Relaxed point defects in Ru7B3 (P63mc)

Each is one defect in a periodic cell, named by the atoms that it adds and removes. Nearby atoms may have rearranged, and its site needn't be the most stable one. Unless it was free, the lattice is the bulk crystal's, which may come from another functional.

Ge in place of one Ru atom (B18GeRu41), relaxed in r2SCAN:
60
Lattice="7.4603 0 -4.7026 -3.7302 6.4608 -4.7026 3.7302 6.4608 4.7026" pbc="T T T"
Ru 3.732 4.824 -6.241
Ru 2.395 7.21 -6.21
Ru 5.12 7.194 -6.209
B 1.614 5.209 -5.811
B 5.831 5.233 -5.847
B 3.702 8.906 -5.719
Ru 5.89 9.518 -4.952
Ru 5.132 2.945 -4.685
Ru 2.351 2.956 -4.704
Ru 0.005 4.286 -4.683
Ru 7.428 4.354 -4.713
Ru 0.018 7 -4.689
Ru 7.435 7.043 -4.688
Ru 1.388 9.39 -4.673
Ru 7.465 1.54 -3.867
Ru 2.373 5.662 -3.869
Ru 3.726 8.003 -3.856
Ru 6.112 12.144 -3.859
Ru -2.362 5.635 -3.828
Ru 5.138 5.655 -3.835
B 3.733 4.011 -3.469
B -1.594 7.619 -3.491
B 5.844 7.778 -3.511
B 7.368 10.416 -3.51
B 5.346 1.24 -3.422
B 1.577 7.683 -3.383
Ge 8.721 3.58 -2.549
Ru -0.061 8.648 -2.362
Ru 5.153 9.938 -2.388
Ru 3.753 2.156 -2.325
Ru -1.383 3.484 -2.346
Ru 1.398 3.503 -2.339
Ru 6.114 3.475 -2.32
Ru 0.026 5.922 -2.335
Ru 7.509 5.896 -2.333
Ru 7.49 8.587 -2.312
Ru 2.343 9.956 -2.336
Ru 3.73 12.368 -2.333
Ru 1.39 0.794 -1.514
Ru 3.75 4.872 -1.519
Ru 2.411 7.226 -1.518
Ru 9.859 7.241 -1.498
Ru 5.127 7.252 -1.536
Ru 0.059 11.369 -1.51
B 0.024 2.458 -1.079
B 1.621 5.23 -1.103
B 5.845 5.25 -1.132
B 3.745 8.909 -1.131
B 2.134 11.694 -1.086
B 9.058 5.25 -1.024
Ru 7.472 7.019 0.031
Ru 1.358 9.432 0.01
Ru 2.323 2.968 0.065
Ru 7.359 4.361 0.087
Ru 2.385 5.7 0.818
Ru 5.088 5.708 0.85
Ru 3.727 8.048 0.817
B 3.778 4.034 1.227
B 1.611 7.691 1.263
B 5.855 7.718 1.262

Ge in place of one B atom (B17GeRu42), relaxed in r2SCAN:
60
Lattice="7.4603 0 -4.7026 -3.7302 6.4608 -4.7026 3.7302 6.4608 4.7026" pbc="T T T"
Ru 3.741 4.894 -6.215
Ru 2.384 7.228 -6.205
Ru 5.121 7.244 -6.225
B 1.612 5.22 -5.807
B 5.86 5.235 -5.812
B 3.752 8.892 -5.829
Ru 5.097 2.927 -4.74
Ru 2.328 2.966 -4.698
Ru -0.002 4.331 -4.673
Ru 7.439 4.305 -4.679
Ru 0 7.016 -4.698
Ru 1.404 9.419 -4.687
Ru 6.133 9.372 -4.697
Ru 3.916 10.662 -4.592
Ru 7.474 1.566 -3.885
Ru 5.121 5.648 -3.863
Ru -2.359 5.677 -3.865
Ru 2.365 5.673 -3.883
Ru 3.735 8.028 -3.871
Ru 6.112 12.13 -3.86
B 3.74 4.001 -3.484
B 5.88 7.65 -3.463
B -1.607 7.693 -3.467
B 1.616 7.686 -3.494
B 7.485 10.478 -3.454
B 5.333 1.218 -3.427
Ru 6.088 3.332 -2.448
Ru -1.393 3.508 -2.35
Ru -0.011 5.911 -2.366
Ru 7.614 5.995 -2.448
Ru 5.129 9.982 -2.359
Ru 3.698 2.148 -2.322
Ru 1.357 3.511 -2.343
Ru 8.885 3.493 -2.327
Ru 0.014 8.613 -2.348
Ru 7.461 8.649 -2.324
Ru 2.348 9.979 -2.341
Ru 3.745 12.371 -2.331
Ru 3.571 4.854 -1.566
Ru 2.355 7.264 -1.568
Ru 5.036 7.402 -1.55
Ru 1.373 0.803 -1.475
Ru 9.848 7.248 -1.505
Ru 0.012 11.324 -1.475
B -0.002 2.464 -1.099
Ge 5.868 5.226 -1.087
B 9.089 5.241 -1.115
B 1.553 5.282 -1.082
B 3.672 8.944 -1.07
B 2.13 11.712 -1.117
Ru 2.343 2.973 -0.002
Ru 0.031 7.039 -0.05
Ru 7.469 7.011 0.024
Ru 1.395 9.407 0.003
Ru 2.358 5.688 0.835
Ru 3.715 8.071 0.863
Ru 4.998 5.75 1.02
B 3.717 4.015 1.248
B 5.846 7.717 1.246
B 1.608 7.702 1.272
